Computed properties of Ca2Al2S5 (P-3m1)

Ca2Al2S5 was built from Ca2Al2Se5 (P-3m1; itself a constructed crystal) by replacing Se by S.

Method
HSE06+D3: hybrid DFT (VASP), gave the structure
r2SCAN+D3(BJ): meta-GGA DFT (VASP), relaxed for itself
PET-MAD-S 1.6+D3(BJ): machine-learned potential, relaxed for itself

Computing times, on virtual CPUs of a shared Intel Xeon server
Method | k-points | One run
HSE06+D3 (VASP) | 3×3×1 | not given
r2SCAN+D3(BJ) (VASP) | 7×7×2 | not given
rSCAN (GPAW) | 7×7×2 | 3 min on 2 CPUs
MN12-SX (VASP) | 4×4×1 | not given
PET-MAD-S 1.6+D3(BJ) | n/a | under 1 s on 1 CPU
One run is the wall time to compute the 9-atom cell from scratch, at fixed geometry with those k-points, plus any analysis of its bands, orbitals and charges, which differs between methods. Semilocal runs correct the energies, forces and stresses of HSE06+D3 (VASP) for a coarse k-mesh, and a single run's time leaves them out.

The formation energy's elemental references include the S8 molecule. HSE06+D3 (VASP): In tests on layered crystals, this functional mostly had a layer's own lattice within 1%, but put the layers 2 to 3% too far apart. The HSE06+D3 k-mesh is coarse, which can put its gap about 0.1 eV off.

Structure
The crystal is trigonal (P-3m1). Its primitive cell in JSON:
{"lattice_angstrom": [[3.8255, 0.0, 0.0], [-1.9128, 3.313, 0.0], [0.0, 0.0, 15.9729]], "species": ["Al", "Al", "Ca", "Ca", "S", "S", "S", "S", "S"], "fractional": [[0.3333, 0.6667, 0.6589], [0.6667, 0.3333, 0.3411], [0.3333, 0.6667, 0.1064], [0.6667, 0.3333, 0.8936], [0.0, 0.0, 0.0], [0.3333, 0.6667, 0.3961], [0.6667, 0.3333, 0.6039], [0.3333, 0.6667, 0.7933], [0.6667, 0.3333, 0.2067]]}

Properties
Method | Band gap (eV) | Formation energy (eV/atom) | Volume per atom (Å³) | Bulk modulus (GPa)
HSE06+D3 | 2.72 | n/a | 22.49 | 36
r2SCAN+D3(BJ) | 2.25 | −1.786 | 22.19 | 48
PET-MAD-S 1.6+D3(BJ) | n/a | −1.815 | 22.19 | 45

In HSE06+D3 the gap is direct; the valence edge is mainly S p; the conduction edge is mainly Al s and S s. All-electron LDA in the program FLEUR disagrees on the band gap, giving 1.43 eV. Rev-vdW-DF2 in the program VASP disagrees on the band gap, giving 1.56 eV.

Stability
At 0 K, rev-vdW-DF2 in the program VASP finds no imaginary vibration at the zone centre.